Relaxed structures from a DFT study of the reaction O-SiH2I* + H2O → O-SiH2(OH)* + HI (co-reactant's ligand exchange; following O-H* + SiH2I2 → O-SiH2I* + HI; the grafted Si is bonded to one O of the surface) on amorphous SiO2 with 4.1 OH per nm²

They can include metastable forms and reference structures, such as a clean host or a free molecule. Learned potentials proposed many of the starting structures, and made any amorphous part.

A slab (H13IO60Si30), relaxed in r2SCAN+rVV10 with the first 34 atoms held:
104
Lattice="12.0481 0 0 -0.1842 12.0409 0 0 0 25" pbc="T T F"
H 6.495 8.504 6
H 1.397 2.37 6.221
H 5.891 4.253 6.189
H 11.44 11.547 6.235
O 0.269 11.591 6.618
O 0.771 2.226 6.933
O 8.161 3.645 7.092
H 10.633 4.226 7.212
Si 6.606 3.958 7.436
Si 6.571 8.685 7.449
Si 0.771 0.764 7.654
O 7.192 10.182 7.744
H 2.94 4.14 7.884
Si 9.444 3.98 8.027
O 5.941 2.668 8.148
O 7.549 7.546 8.092
O 5.076 8.57 8.086
O 2.237 0.405 8.21
O 6.488 5.182 8.481
O 9.145 0.083 8.704
O 11.695 0.874 8.784
O 9.067 5.368 8.81
O 3.884 10.753 8.875
O 9.703 2.679 8.951
Si 7.654 6.183 8.968
Si 7.948 10.878 9.001
Si 3.326 0.06 9.347
Si 10.2 1.178 9.301
Si 4.285 9.267 9.312
O 8.806 9.659 9.647
O 2.968 8.441 9.835
O 6.863 11.426 10.101
O 5.329 9.28 10.562
O 2.308 11.819 10.685
Si 3.011 4.293 9.329
O 3.006 5.889 9.46
O 4.471 1.164 9.661
Si 5.365 2.516 9.669
O 4.38 3.746 9.988
O 1.8 3.588 10.146
O 7.322 6.42 10.536
Si 2.85 7.02 10.57
O 6.529 2.626 10.806
O 10.353 1.097 10.903
Si 9.196 9.474 11.216
O 1.404 6.794 11.275
O 10.683 9.998 11.503
O 11.731 3.277 11.562
O 4.134 7.027 11.574
Si 1.3 3.31 11.664
O 9 7.961 11.715
Si 7.105 11.492 11.705
O 9.042 3.181 11.78
Si 10.451 2.364 11.916
Si 4.961 8.399 11.909
O 7.963 0.864 12.034
Si 7.606 2.437 12.009
Si 7.656 7.082 11.966
Si 2.014 0.281 12.141
O 8.181 10.365 12.104
O 1.953 1.914 12.206
O 0.337 11.785 12.385
O 6.407 7.996 12.49
O 1.706 4.577 12.626
Si 1.181 6.121 12.738
O 5.863 11.322 12.727
O 3.965 9.256 12.844
Si 11.43 10.57 12.814
O 7.943 6.048 13.168
O 11.72 6.132 13.347
O 2.763 11.621 13.271
O 10.72 1.821 13.409
O 0.23 9.311 13.367
O 7.12 2.762 13.517
O 1.97 7.168 13.713
O 10.375 11.221 13.89
Si 3.37 10.272 13.955
Si 1.175 8.444 14.368
Si 5.948 11.28 14.381
Si 10.276 0.691 14.468
H 8.013 10.419 14.517
Si 8.245 6.452 14.728
O 8.73 0.942 14.805
Si 11.201 6.59 14.841
O 9.711 7.178 14.752
O 6.212 0.734 14.947
Si 7.366 1.86 14.874
O 2.285 9.491 14.882
O 7.127 10.266 14.865
O 4.569 10.673 14.938
H 7.031 8.327 15.14
O 7.117 7.389 15.369
O 0.156 7.746 15.423
O 8.362 5.098 15.621
O 11.139 0.876 15.82
O 11.114 5.305 15.836
I 1.821 2.867 15.858
H 11.852 4.684 15.911
H 9.271 4.925 15.923
H 7.541 3.704 16.069
H 1.159 11.752 16.094
O 7.293 2.765 16.181
Si 0.544 0.873 16.533
H 0.363 0.93 17.992

A slab (H13IO60Si30), relaxed in r2SCAN+rVV10 with the first 34 atoms held:
104
Lattice="12.0481 0 0 -0.1842 12.0409 0 0 0 25" pbc="T T F"
H 6.495 8.504 6
H 1.397 2.37 6.221
H 5.891 4.253 6.189
H 11.44 11.547 6.235
O 0.269 11.591 6.618
O 0.771 2.226 6.933
O 8.161 3.645 7.092
H 10.633 4.226 7.212
Si 6.606 3.958 7.436
Si 6.571 8.685 7.449
Si 0.771 0.764 7.654
O 7.192 10.182 7.744
H 2.94 4.14 7.884
Si 9.444 3.98 8.027
O 5.941 2.668 8.148
O 7.549 7.546 8.092
O 5.076 8.57 8.086
O 2.237 0.405 8.21
O 6.488 5.182 8.481
O 9.145 0.083 8.704
O 11.695 0.874 8.784
O 9.067 5.368 8.81
O 3.884 10.753 8.875
O 9.703 2.679 8.951
Si 7.654 6.183 8.968
Si 7.948 10.878 9.001
Si 3.326 0.06 9.347
Si 10.2 1.178 9.301
Si 4.285 9.267 9.312
O 8.806 9.659 9.647
O 2.968 8.441 9.835
O 6.863 11.426 10.101
O 5.329 9.28 10.562
O 2.308 11.819 10.685
Si 3.011 4.296 9.33
O 3.004 5.891 9.466
O 4.472 1.165 9.662
Si 5.365 2.518 9.669
O 4.381 3.749 9.987
O 1.803 3.587 10.15
O 7.336 6.409 10.544
Si 2.845 7.022 10.576
O 6.531 2.643 10.807
O 10.361 1.094 10.901
Si 9.195 9.474 11.215
O 1.403 6.795 11.285
O 10.691 9.982 11.474
O 11.741 3.27 11.571
O 4.128 7.033 11.582
Si 1.309 3.309 11.671
O 9.001 7.964 11.728
Si 7.111 11.501 11.705
O 9.062 3.188 11.768
Si 10.462 2.357 11.918
Si 4.958 8.404 11.911
O 7.979 0.875 11.999
Si 7.625 2.446 11.991
Si 7.657 7.083 11.973
Si 2.012 0.283 12.139
O 8.182 10.371 12.102
O 1.964 1.915 12.213
O 0.332 11.788 12.353
O 6.407 8.002 12.478
O 1.709 4.575 12.635
Si 1.173 6.116 12.747
O 5.87 11.373 12.737
Si 11.458 10.546 12.775
O 3.981 9.267 12.859
O 7.924 6.077 13.209
O 11.708 6.134 13.344
O 0.283 9.299 13.306
O 2.751 11.618 13.27
O 10.719 1.802 13.411
O 7.171 2.761 13.514
O 1.969 7.149 13.731
O 10.403 11.169 13.86
Si 3.363 10.276 13.963
Si 10.301 0.63 14.435
Si 1.171 8.437 14.362
Si 5.928 11.346 14.39
O 8.728 0.813 14.724
H 8.023 10.643 14.671
Si 7.446 1.838 14.848
Si 8.155 6.561 14.758
Si 11.225 6.526 14.876
O 9.702 7.022 14.861
O 2.283 9.484 14.886
O 7.128 10.361 14.891
O 4.559 10.718 14.94
O 6.212 0.799 14.971
H 7.157 8.637 15.066
O 7.157 7.69 15.294
O 0.119 7.771 15.398
O 11.151 0.764 15.796
O 7.846 5.309 15.767
I 1.845 2.703 15.947
H 0.083 4.743 15.907
O 11.311 5.249 15.857
H 7.77 3.695 15.99
O 7.601 2.742 16.148
H 7.309 5.603 16.511
Si 11.866 1.692 16.915
H 10.992 2.801 17.336
H 0.251 0.836 18.032

A slab (H13IO60Si30), relaxed in r2SCAN+rVV10 with the first 34 atoms held:
104
Lattice="12.0481 0 0 -0.1842 12.0409 0 0 0 25" pbc="T T F"
H 6.495 8.504 6
H 1.397 2.37 6.221
H 5.891 4.253 6.189
H 11.44 11.547 6.236
O 0.269 11.59 6.618
O 0.771 2.226 6.933
O 8.161 3.645 7.092
H 10.634 4.226 7.212
Si 6.606 3.958 7.436
Si 6.571 8.685 7.449
Si 0.771 0.764 7.654
O 7.192 10.182 7.744
H 2.94 4.14 7.884
Si 9.444 3.98 8.027
O 5.941 2.668 8.148
O 7.549 7.546 8.092
O 5.076 8.57 8.086
O 2.237 0.405 8.21
O 6.488 5.182 8.481
O 9.145 0.083 8.704
O 11.695 0.874 8.784
O 9.067 5.368 8.81
O 3.884 10.753 8.875
O 9.703 2.679 8.951
Si 7.654 6.183 8.968
Si 7.948 10.878 9
Si 3.326 0.06 9.346
Si 10.2 1.178 9.301
Si 4.285 9.267 9.312
O 8.806 9.659 9.647
O 2.968 8.441 9.835
O 6.863 11.426 10.101
O 5.329 9.28 10.562
O 2.308 11.819 10.685
Si 3.011 4.293 9.329
O 3.005 5.889 9.461
O 4.471 1.164 9.661
Si 5.365 2.516 9.669
O 4.38 3.746 9.988
O 1.799 3.587 10.145
O 7.323 6.42 10.536
Si 2.849 7.02 10.571
O 6.529 2.627 10.807
O 10.353 1.097 10.903
Si 9.196 9.474 11.215
O 1.403 6.795 11.276
O 10.683 9.999 11.501
O 11.731 3.277 11.562
O 4.134 7.026 11.574
Si 1.3 3.31 11.664
O 9.001 7.962 11.715
Si 7.106 11.491 11.705
O 9.042 3.181 11.78
Si 10.451 2.364 11.917
Si 4.961 8.399 11.909
O 7.963 0.864 12.034
Si 7.606 2.437 12.009
Si 7.656 7.082 11.966
Si 2.014 0.281 12.141
O 8.182 10.366 12.104
O 1.953 1.914 12.206
O 0.337 11.785 12.385
O 6.407 7.997 12.49
O 1.707 4.577 12.626
Si 1.182 6.121 12.74
O 5.864 11.321 12.727
O 3.964 9.256 12.844
Si 11.43 10.569 12.813
O 7.942 6.048 13.168
O 11.721 6.131 13.35
O 2.763 11.622 13.272
O 10.72 1.821 13.409
O 0.231 9.31 13.365
O 7.122 2.762 13.518
O 1.97 7.168 13.714
O 10.376 11.219 13.889
Si 3.37 10.272 13.955
Si 1.175 8.445 14.368
Si 5.949 11.279 14.38
Si 10.278 0.689 14.467
H 8.015 10.422 14.525
Si 8.245 6.454 14.728
O 8.73 0.939 14.805
Si 11.2 6.591 14.842
O 9.711 7.179 14.751
O 6.214 0.732 14.946
Si 7.368 1.858 14.874
O 2.283 9.493 14.882
O 7.127 10.264 14.865
O 4.57 10.672 14.938
H 7.033 8.33 15.139
O 7.117 7.392 15.368
O 0.155 7.748 15.423
O 8.36 5.1 15.623
O 11.139 0.873 15.82
O 11.112 5.308 15.839
I 1.812 2.875 15.85
H 11.852 4.688 15.916
H 9.268 4.927 15.925
H 7.54 3.703 16.07
O 7.297 2.762 16.182
H 1.155 11.769 16.193
Si 0.526 0.902 16.567
H 0.307 1.015 18.018

A slab (H15IO61Si30), relaxed in r2SCAN+rVV10 with the first 34 atoms held:
107
Lattice="12.0481 0 0 -0.1842 12.0409 0 0 0 25" pbc="T T F"
H 6.495 8.504 6
H 1.397 2.37 6.221
H 5.891 4.253 6.189
H 11.44 11.547 6.236
O 0.269 11.59 6.618
O 0.771 2.226 6.933
O 8.161 3.645 7.092
H 10.634 4.226 7.212
Si 6.606 3.958 7.436
Si 6.571 8.685 7.449
Si 0.771 0.764 7.654
O 7.192 10.182 7.744
H 2.94 4.14 7.884
Si 9.444 3.98 8.027
O 5.941 2.668 8.148
O 7.549 7.546 8.092
O 5.076 8.57 8.086
O 2.237 0.405 8.21
O 6.488 5.182 8.481
O 9.145 0.083 8.704
O 11.695 0.874 8.784
O 9.067 5.368 8.81
O 3.884 10.753 8.875
O 9.703 2.679 8.951
Si 7.654 6.183 8.968
Si 7.948 10.878 9
Si 3.326 0.06 9.346
Si 10.2 1.178 9.301
Si 4.285 9.267 9.312
O 8.806 9.659 9.647
O 2.968 8.441 9.835
O 6.863 11.426 10.101
O 5.329 9.28 10.562
O 2.308 11.819 10.685
Si 3.027 4.302 9.327
O 3.036 5.898 9.449
O 4.469 1.165 9.661
Si 5.369 2.513 9.67
O 4.389 3.746 9.99
O 1.815 3.611 10.16
O 7.319 6.417 10.536
Si 2.862 7.017 10.57
O 6.53 2.619 10.811
O 10.357 1.099 10.902
Si 9.197 9.465 11.212
O 1.421 6.752 11.271
O 11.728 3.286 11.54
O 10.691 9.981 11.48
O 4.139 7.031 11.58
Si 1.295 3.315 11.663
O 9.003 7.952 11.706
Si 7.115 11.487 11.709
O 9.042 3.184 11.773
Si 10.451 2.372 11.905
Si 4.965 8.404 11.913
O 7.976 0.861 12.029
Si 7.611 2.431 12.01
Si 7.657 7.079 11.968
Si 2.007 0.28 12.138
O 8.189 10.361 12.099
O 1.937 1.919 12.227
O 0.328 11.786 12.356
O 6.411 8.001 12.489
O 1.682 4.554 12.677
Si 1.176 6.12 12.749
O 5.877 11.328 12.74
O 3.969 9.266 12.844
Si 11.439 10.557 12.786
O 7.938 6.049 13.171
O 11.713 6.153 13.338
O 0.255 9.314 13.34
O 2.751 11.626 13.271
O 10.736 1.834 13.398
O 7.14 2.754 13.522
O 1.973 7.169 13.711
O 10.381 11.211 13.855
Si 3.367 10.279 13.955
Si 10.3 0.679 14.433
Si 1.176 8.447 14.366
Si 5.954 11.286 14.395
H 1.369 3.418 14.727
Si 8.25 6.465 14.731
O 9.704 7.212 14.735
O 8.761 0.928 14.802
Si 11.188 6.603 14.841
H 8.028 10.499 14.815
Si 7.4 1.859 14.881
O 2.286 9.495 14.881
O 7.101 10.25 14.899
O 4.562 10.696 14.935
O 6.244 0.736 14.966
H 7.031 8.329 15.14
H 0.328 2.511 15.422
O 7.114 7.392 15.373
O 0.146 7.766 15.412
O 0.811 3.346 15.509
O 8.393 5.114 15.626
O 11.26 0.883 15.734
H 11.792 4.596 15.732
O 11.115 5.316 15.814
H 9.317 4.962 15.905
H 7.608 3.709 16.069
O 7.363 2.767 16.184
H 0.704 11.224 16.607
Si 11.536 11.967 16.995
I 9.782 10.348 17.49
H 11.934 0.796 18.163

A slab (H15IO61Si30), relaxed in r2SCAN+rVV10 with the first 34 atoms held:
107
Lattice="12.0481 0 0 -0.1842 12.0409 0 0 0 25" pbc="T T F"
H 6.495 8.504 6
H 1.397 2.37 6.221
H 5.891 4.253 6.189
H 11.44 11.547 6.236
O 0.269 11.59 6.618
O 0.771 2.226 6.933
O 8.161 3.645 7.092
H 10.634 4.226 7.212
Si 6.606 3.958 7.436
Si 6.571 8.685 7.449
Si 0.771 0.764 7.654
O 7.192 10.182 7.744
H 2.94 4.14 7.884
Si 9.444 3.98 8.027
O 5.941 2.668 8.148
O 7.549 7.546 8.092
O 5.076 8.57 8.086
O 2.237 0.405 8.21
O 6.488 5.182 8.481
O 9.145 0.083 8.704
O 11.695 0.874 8.784
O 9.067 5.368 8.81
O 3.884 10.753 8.875
O 9.703 2.679 8.951
Si 7.654 6.183 8.968
Si 7.948 10.878 9
Si 3.326 0.06 9.346
Si 10.2 1.178 9.301
Si 4.285 9.267 9.312
O 8.806 9.659 9.647
O 2.968 8.441 9.835
O 6.863 11.426 10.101
O 5.329 9.28 10.562
O 2.308 11.819 10.685
Si 3.026 4.302 9.328
O 3.035 5.898 9.449
O 4.469 1.165 9.662
Si 5.369 2.513 9.67
O 4.388 3.746 9.99
O 1.814 3.612 10.162
O 7.319 6.417 10.536
Si 2.862 7.017 10.57
O 6.529 2.621 10.812
O 10.358 1.099 10.902
Si 9.198 9.465 11.212
O 1.422 6.753 11.273
O 11.728 3.286 11.543
O 10.692 9.98 11.478
O 4.14 7.031 11.58
Si 1.295 3.316 11.664
O 9.003 7.952 11.706
Si 7.115 11.486 11.709
O 9.042 3.184 11.775
Si 10.451 2.371 11.906
Si 4.965 8.405 11.914
O 7.976 0.861 12.027
Si 7.611 2.431 12.01
Si 7.656 7.08 11.967
Si 2.007 0.281 12.137
O 8.191 10.361 12.098
O 1.937 1.919 12.228
O 0.329 11.786 12.354
O 6.411 8.002 12.489
O 1.684 4.554 12.678
O 5.88 11.328 12.743
Si 1.178 6.12 12.751
O 3.968 9.266 12.844
Si 11.442 10.554 12.783
O 7.937 6.048 13.171
O 11.714 6.153 13.338
O 0.26 9.31 13.332
O 2.752 11.628 13.271
O 10.735 1.831 13.399
O 7.141 2.75 13.524
O 1.975 7.167 13.714
O 10.387 11.206 13.855
Si 3.366 10.28 13.955
Si 10.302 0.672 14.431
Si 1.177 8.447 14.365
Si 5.954 11.285 14.398
H 1.369 3.422 14.717
Si 8.249 6.465 14.729
O 9.704 7.213 14.732
O 8.76 0.915 14.796
Si 11.188 6.604 14.84
Si 7.405 1.853 14.881
O 2.283 9.498 14.881
O 7.097 10.247 14.905
H 8.023 10.51 14.864
O 4.56 10.698 14.935
O 6.245 0.735 14.971
H 7.032 8.331 15.14
H 0.33 2.512 15.41
O 7.114 7.394 15.372
O 0.144 7.77 15.41
O 0.809 3.349 15.497
O 8.394 5.115 15.624
O 11.256 0.883 15.734
H 11.791 4.598 15.729
O 11.115 5.319 15.815
H 9.318 4.965 15.904
H 7.62 3.705 16.065
O 7.384 2.761 16.186
H 0.709 11.284 16.702
Si 11.507 12 17.028
I 9.778 10.341 17.48
H 11.831 0.85 18.191

A slab (H15IO61Si30), relaxed in r2SCAN+rVV10 with the first 34 atoms held:
107
Lattice="12.0481 0 0 -0.1842 12.0409 0 0 0 25" pbc="T T F"
H 6.495 8.504 6
H 1.397 2.37 6.221
H 5.891 4.253 6.189
H 11.44 11.547 6.236
O 0.269 11.59 6.618
O 0.771 2.226 6.933
O 8.161 3.645 7.092
H 10.634 4.226 7.212
Si 6.606 3.958 7.436
Si 6.571 8.685 7.449
Si 0.771 0.764 7.654
O 7.192 10.182 7.744
H 2.94 4.14 7.884
Si 9.444 3.98 8.027
O 5.941 2.668 8.148
O 7.549 7.546 8.092
O 5.076 8.57 8.086
O 2.237 0.405 8.21
O 6.488 5.182 8.481
O 9.145 0.083 8.704
O 11.695 0.874 8.784
O 9.067 5.368 8.81
O 3.884 10.753 8.875
O 9.703 2.679 8.951
Si 7.654 6.183 8.968
Si 7.948 10.878 9
Si 3.326 0.06 9.346
Si 10.2 1.178 9.301
Si 4.285 9.267 9.312
O 8.806 9.659 9.647
O 2.968 8.441 9.835
O 6.863 11.426 10.101
O 5.329 9.28 10.562
O 2.308 11.819 10.685
Si 3.028 4.302 9.327
O 3.039 5.898 9.447
O 4.469 1.165 9.661
Si 5.37 2.512 9.67
O 4.389 3.745 9.991
O 1.816 3.612 10.16
O 7.319 6.417 10.536
Si 2.863 7.017 10.568
O 6.53 2.617 10.811
O 10.357 1.099 10.902
Si 9.197 9.465 11.213
O 1.42 6.75 11.266
O 11.729 3.287 11.539
O 10.69 9.982 11.482
O 4.139 7.031 11.579
Si 1.295 3.316 11.662
O 9.003 7.952 11.706
Si 7.114 11.485 11.709
O 9.041 3.184 11.77
Si 10.451 2.374 11.903
Si 4.964 8.405 11.914
O 7.975 0.86 12.033
Si 7.611 2.431 12.01
Si 7.656 7.08 11.968
Si 2.007 0.28 12.138
O 8.187 10.359 12.099
O 1.936 1.919 12.227
O 0.329 11.785 12.357
O 6.41 8.001 12.49
O 1.685 4.556 12.676
Si 1.176 6.121 12.745
O 5.876 11.326 12.74
O 3.967 9.265 12.845
Si 11.434 10.56 12.789
O 7.938 6.049 13.172
O 11.712 6.15 13.332
O 0.244 9.314 13.348
O 2.753 11.627 13.271
O 10.732 1.839 13.398
O 7.141 2.755 13.522
O 1.971 7.173 13.704
O 10.374 11.22 13.85
Si 3.366 10.278 13.956
Si 10.3 0.684 14.435
Si 1.172 8.447 14.367
Si 5.953 11.285 14.395
H 1.409 3.464 14.715
Si 8.25 6.465 14.73
O 9.707 7.208 14.736
O 8.761 0.931 14.812
Si 11.19 6.594 14.837
H 8.029 10.508 14.824
Si 7.397 1.86 14.881
O 2.279 9.498 14.881
O 7.103 10.253 14.901
O 4.561 10.694 14.935
O 6.242 0.737 14.963
H 7.035 8.334 15.141
H 0.367 2.511 15.344
O 7.117 7.396 15.373
O 0.15 7.752 15.412
O 0.83 3.351 15.477
O 8.389 5.114 15.627
O 11.269 0.9 15.725
H 11.792 4.584 15.716
O 11.114 5.302 15.803
H 9.314 4.958 15.901
H 7.601 3.711 16.069
O 7.356 2.769 16.184
Si 11.529 0.195 17.19
H 0.71 11.822 17.253
I 9.933 10.258 17.411
H 11.172 1.157 18.247

A slab (H15IO61Si30), relaxed in r2SCAN+rVV10 with the first 34 atoms held:
107
Lattice="12.0481 0 0 -0.1842 12.0409 0 0 0 25" pbc="T T F"
H 6.495 8.504 6
H 1.397 2.37 6.221
H 5.891 4.253 6.189
H 11.44 11.547 6.236
O 0.269 11.59 6.618
O 0.771 2.226 6.933
O 8.161 3.645 7.092
H 10.634 4.226 7.212
Si 6.606 3.958 7.436
Si 6.571 8.685 7.449
Si 0.771 0.764 7.654
O 7.192 10.182 7.744
H 2.94 4.14 7.884
Si 9.444 3.98 8.027
O 5.941 2.668 8.148
O 7.549 7.546 8.092
O 5.076 8.57 8.086
O 2.237 0.405 8.21
O 6.488 5.182 8.481
O 9.145 0.083 8.704
O 11.695 0.874 8.784
O 9.067 5.368 8.81
O 3.884 10.753 8.875
O 9.703 2.679 8.951
Si 7.654 6.183 8.968
Si 7.948 10.878 9
Si 3.326 0.06 9.346
Si 10.2 1.178 9.301
Si 4.285 9.267 9.312
O 8.806 9.659 9.647
O 2.968 8.441 9.835
O 6.863 11.426 10.101
O 5.329 9.28 10.562
O 2.308 11.819 10.685
Si 3.012 4.295 9.331
O 2.995 5.89 9.468
O 4.47 1.166 9.662
Si 5.365 2.517 9.669
O 4.385 3.751 9.986
O 1.809 3.58 10.153
O 7.323 6.421 10.535
Si 2.848 7.022 10.58
O 6.531 2.623 10.806
O 10.352 1.096 10.903
Si 9.2 9.473 11.214
O 1.415 6.795 11.305
O 10.685 10.003 11.495
O 11.734 3.274 11.554
O 4.143 7.025 11.572
Si 1.303 3.311 11.671
O 9.005 7.96 11.713
Si 7.11 11.492 11.704
O 9.044 3.18 11.783
Si 10.455 2.364 11.915
Si 4.966 8.398 11.91
O 7.969 0.863 12.034
Si 7.609 2.435 12.008
Si 7.66 7.081 11.964
Si 2.02 0.284 12.142
O 8.185 10.364 12.105
O 1.957 1.917 12.225
O 0.341 11.791 12.384
O 6.414 7.999 12.49
O 1.697 4.572 12.641
O 5.87 11.324 12.728
Si 1.186 6.119 12.772
Si 11.437 10.573 12.804
O 3.974 9.248 12.854
O 7.941 6.041 13.162
O 0.246 9.318 13.347
O 2.784 11.616 13.251
O 10.731 1.821 13.406
O 11.721 6.158 13.366
O 7.118 2.755 13.516
O 1.977 7.176 13.738
O 10.38 11.217 13.884
Si 3.379 10.274 13.955
Si 1.177 8.46 14.368
H 8.005 10.357 14.429
Si 5.962 11.272 14.379
Si 10.29 0.691 14.462
Si 8.251 6.442 14.721
O 9.693 7.213 14.73
O 8.747 0.957 14.81
Si 7.375 1.859 14.874
Si 11.186 6.628 14.853
O 2.284 9.511 14.885
O 7.144 10.257 14.853
O 4.583 10.668 14.939
O 6.228 0.724 14.958
H 7.009 8.285 15.15
O 7.102 7.348 15.377
O 0.143 7.792 15.427
O 8.407 5.084 15.604
O 11.175 0.877 15.801
H 1.851 3.631 15.872
O 1.586 4.563 15.862
H 9.323 4.937 15.906
O 11.105 5.37 15.872
H 11.968 4.924 16.025
H 7.577 3.7 16.064
O 7.284 2.773 16.176
H 2.232 5.018 16.411
I 2.425 1.077 16.519
H 0.043 10.791 16.687
Si 0.147 0.214 16.871
H 11.788 0.6 18.232

A slab (H14O61Si30), relaxed in r2SCAN+rVV10 with the first 34 atoms held:
105
Lattice="12.0481 0 0 -0.1842 12.0409 0 0 0 25" pbc="T T F"
H 6.495 8.504 6
H 1.397 2.37 6.221
H 5.891 4.253 6.189
H 11.44 11.547 6.236
O 0.269 11.59 6.618
O 0.771 2.226 6.933
O 8.161 3.645 7.092
H 10.634 4.226 7.212
Si 6.606 3.958 7.436
Si 6.571 8.685 7.449
Si 0.771 0.764 7.654
O 7.192 10.182 7.744
H 2.94 4.14 7.884
Si 9.444 3.98 8.027
O 5.941 2.668 8.148
O 7.549 7.546 8.092
O 5.076 8.57 8.086
O 2.237 0.405 8.21
O 6.488 5.182 8.481
O 9.145 0.083 8.704
O 11.695 0.874 8.784
O 9.067 5.368 8.81
O 3.884 10.753 8.875
O 9.703 2.679 8.951
Si 7.654 6.183 8.968
Si 7.948 10.878 9
Si 3.326 0.06 9.346
Si 10.2 1.178 9.301
Si 4.285 9.267 9.312
O 8.806 9.659 9.647
O 2.968 8.441 9.835
O 6.863 11.426 10.101
O 5.329 9.28 10.562
O 2.308 11.819 10.685
Si 3.032 4.304 9.327
O 3.042 5.901 9.443
O 4.467 1.166 9.661
Si 5.37 2.512 9.671
O 4.394 3.748 9.989
O 1.824 3.617 10.167
O 7.325 6.418 10.536
Si 2.865 7.016 10.568
O 6.526 2.612 10.816
O 10.352 1.094 10.899
Si 9.197 9.474 11.216
O 1.425 6.738 11.27
O 11.727 3.284 11.519
O 10.68 10.007 11.509
O 4.142 7.029 11.578
Si 1.291 3.312 11.661
O 9.009 7.959 11.707
Si 7.11 11.492 11.707
O 9.036 3.189 11.751
Si 10.445 2.376 11.891
Si 4.969 8.402 11.913
O 7.975 0.861 12.041
Si 7.612 2.433 12.013
Si 7.664 7.081 11.966
Si 2.012 0.277 12.142
O 8.178 10.36 12.103
O 1.935 1.918 12.232
O 0.336 11.788 12.383
O 6.416 7.999 12.487
O 1.668 4.545 12.692
O 5.867 11.33 12.728
Si 1.174 6.117 12.752
Si 11.424 10.579 12.823
O 3.976 9.257 12.852
O 7.951 6.051 13.17
O 11.711 6.145 13.343
O 2.772 11.622 13.263
O 10.723 1.848 13.379
O 0.228 9.32 13.37
O 7.154 2.764 13.527
O 1.965 7.178 13.705
O 10.377 11.244 13.895
Si 3.378 10.276 13.959
Si 1.17 8.453 14.373
Si 5.963 11.285 14.382
Si 10.325 0.726 14.47
H 8.033 10.433 14.549
H 1.267 3.301 14.678
Si 8.249 6.465 14.732
Si 11.192 6.594 14.846
O 9.708 7.203 14.751
O 6.258 0.735 14.95
O 8.786 0.977 14.851
Si 7.405 1.87 14.891
O 2.286 9.5 14.88
O 7.137 10.264 14.861
O 4.578 10.691 14.937
H 7.038 8.339 15.143
O 7.109 7.397 15.359
O 0.154 7.75 15.422
O 0.754 3.194 15.487
H 1.781 0.877 15.647
O 8.373 5.114 15.628
O 11.292 0.951 15.74
H 11.762 4.57 15.739
O 11.114 5.302 15.818
H 9.29 4.951 15.917
H 7.554 3.721 16.082
Si 0.645 1.68 16.151
O 7.299 2.782 16.19
H 0.636 1.86 17.608

A slab (H14O61Si30), relaxed in r2SCAN+rVV10 with the first 34 atoms held:
105
Lattice="12.0481 0 0 -0.1842 12.0409 0 0 0 25" pbc="T T F"
H 6.495 8.504 6
H 1.397 2.37 6.221
H 5.891 4.253 6.189
H 11.44 11.547 6.236
O 0.269 11.59 6.618
O 0.771 2.226 6.933
O 8.161 3.645 7.092
H 10.634 4.226 7.212
Si 6.606 3.958 7.436
Si 6.571 8.685 7.449
Si 0.771 0.764 7.654
O 7.192 10.182 7.744
H 2.94 4.14 7.884
Si 9.444 3.98 8.027
O 5.941 2.668 8.148
O 7.549 7.546 8.092
O 5.076 8.57 8.086
O 2.237 0.405 8.21
O 6.488 5.182 8.481
O 9.145 0.083 8.704
O 11.695 0.874 8.784
O 9.067 5.368 8.81
O 3.884 10.753 8.875
O 9.703 2.679 8.951
Si 7.654 6.183 8.968
Si 7.948 10.878 9
Si 3.326 0.06 9.346
Si 10.2 1.178 9.301
Si 4.285 9.267 9.312
O 8.806 9.659 9.647
O 2.968 8.441 9.835
O 6.863 11.426 10.101
O 5.329 9.28 10.562
O 2.308 11.819 10.685
Si 3.01 4.296 9.331
O 3.007 5.892 9.46
O 4.471 1.165 9.661
Si 5.363 2.517 9.668
O 4.38 3.747 9.987
O 1.803 3.596 10.159
O 7.322 6.421 10.535
Si 2.852 7.02 10.574
O 6.529 2.631 10.806
O 10.349 1.094 10.902
Si 9.2 9.472 11.214
O 1.411 6.787 11.286
O 10.688 9.994 11.491
O 11.73 3.271 11.563
O 4.138 7.027 11.575
Si 1.299 3.311 11.675
O 9.001 7.961 11.716
Si 7.108 11.489 11.704
O 9.044 3.178 11.782
Si 10.452 2.356 11.92
Si 4.962 8.4 11.911
O 7.958 0.865 12.032
Si 7.607 2.438 12.004
Si 7.657 7.081 11.967
Si 2.015 0.283 12.141
O 8.188 10.367 12.103
O 1.955 1.917 12.22
O 0.338 11.786 12.368
O 6.409 7.998 12.492
O 1.691 4.571 12.653
O 5.869 11.316 12.728
Si 1.182 6.122 12.753
O 3.966 9.257 12.845
Si 11.442 10.566 12.8
O 7.94 6.04 13.164
O 0.256 9.307 13.332
O 2.77 11.625 13.268
O 10.718 1.809 13.409
O 11.719 6.148 13.357
O 7.123 2.759 13.518
O 1.973 7.167 13.727
O 10.388 11.203 13.88
Si 3.371 10.277 13.955
Si 1.181 8.457 14.363
Si 5.954 11.267 14.38
Si 10.301 0.667 14.471
H 8.014 10.393 14.501
Si 8.247 6.434 14.727
O 9.7 7.179 14.744
O 8.736 0.91 14.789
Si 7.384 1.831 14.847
Si 11.2 6.62 14.846
O 6.218 0.724 14.948
O 2.285 9.504 14.883
O 7.133 10.255 14.866
O 4.574 10.669 14.939
H 7.025 8.295 15.153
O 7.111 7.357 15.376
O 0.147 7.784 15.418
O 8.362 5.069 15.605
O 11.17 0.83 15.812
H 9.252 4.869 15.95
O 11.112 5.362 15.865
H 7.542 3.699 16.009
H 11.861 4.823 16.128
O 7.369 2.741 16.171
H 9.046 2.61 17.036
H 0.374 2.717 16.954
Si 11.221 1.859 17.09
O 9.972 2.9 17.087
H 11.285 1.028 18.308
